Relaxed crystal structures

LiSc2Os (Fm-3m), relaxed in r2SCAN+rVV10:
{"group": "Fm-3m", "cell": {"a": 6.492}, "sites": [["Li", "4a", 0, 0, 0], ["Sc", "8c", 0.25, 0.25, 0.25], ["Os", "4b", 0.5, 0.5, 0.5]]}

Sc2RuCu (P4/mmm), relaxed in r2SCAN+rVV10:
{"group": "P4/mmm", "cell": {"a": 3.218, "c": 6.386}, "sites": [["Sc", "2g", 0, 0, 0.2402], ["Ru", "1c", 0.5, 0.5, 0], ["Cu", "1d", 0.5, 0.5, 0.5]]}

Sc2AgAl (P4/mmm), relaxed in r2SCAN+rVV10:
{"group": "P4/mmm", "cell": {"a": 3.313, "c": 7.116}, "sites": [["Sc", "2g", 0, 0, 0.2481], ["Ag", "1c", 0.5, 0.5, 0], ["Al", "1d", 0.5, 0.5, 0.5]]}

Sc2PtSi (Amm2), relaxed in r2SCAN+rVV10:
{"group": "Amm2", "cell": {"a": 4.119, "b": 3.528, "c": 10.132}, "sites": [["Sc", "2a", 0, 0, 0], ["Sc", "2b", 0.5, 0, 0.29], ["Pt", "2a", 0, 0, 0.7234], ["Si", "2b", 0.5, 0, 0.5679]]}

Sc2PtSi (Amm2), relaxed in LDA:
{"group": "Amm2", "cell": {"a": 4.084, "b": 3.434, "c": 10.017}, "sites": [["Sc", "2a", 0, 0, 0], ["Sc", "2b", 0.5, 0, 0.2924], ["Pt", "2a", 0, 0, 0.7245], ["Si", "2b", 0.5, 0, 0.5689]]}

Sc2RuAg (Fm-3m), relaxed in r2SCAN+rVV10:
{"group": "Fm-3m", "cell": {"a": 6.557}, "sites": [["Sc", "8c", 0.25, 0.25, 0.25], ["Ru", "4a", 0, 0, 0], ["Ag", "4b", 0.5, 0.5, 0.5]]}

Sc2OsAl (P4/mmm), relaxed in r2SCAN+rVV10:
{"group": "P4/mmm", "cell": {"a": 3.302, "c": 6.521}, "sites": [["Sc", "2g", 0, 0, 0.2286], ["Os", "1c", 0.5, 0.5, 0], ["Al", "1d", 0.5, 0.5, 0.5]]}

Sc2RuRh (Fm-3m), relaxed in r2SCAN+rVV10:
{"group": "Fm-3m", "cell": {"a": 6.375}, "sites": [["Sc", "8c", 0.25, 0.25, 0.25], ["Ru", "4a", 0, 0, 0], ["Rh", "4b", 0.5, 0.5, 0.5]]}

Sc2OsRh (Fm-3m), relaxed in r2SCAN+rVV10:
{"group": "Fm-3m", "cell": {"a": 6.387}, "sites": [["Sc", "8c", 0.25, 0.25, 0.25], ["Os", "4a", 0, 0, 0], ["Rh", "4b", 0.5, 0.5, 0.5]]}

Sc2CuAl (P4/mmm), relaxed in r2SCAN+rVV10:
{"group": "P4/mmm", "cell": {"a": 3.237, "c": 6.899}, "sites": [["Sc", "2g", 0, 0, 0.2311], ["Cu", "1c", 0.5, 0.5, 0], ["Al", "1d", 0.5, 0.5, 0.5]]}
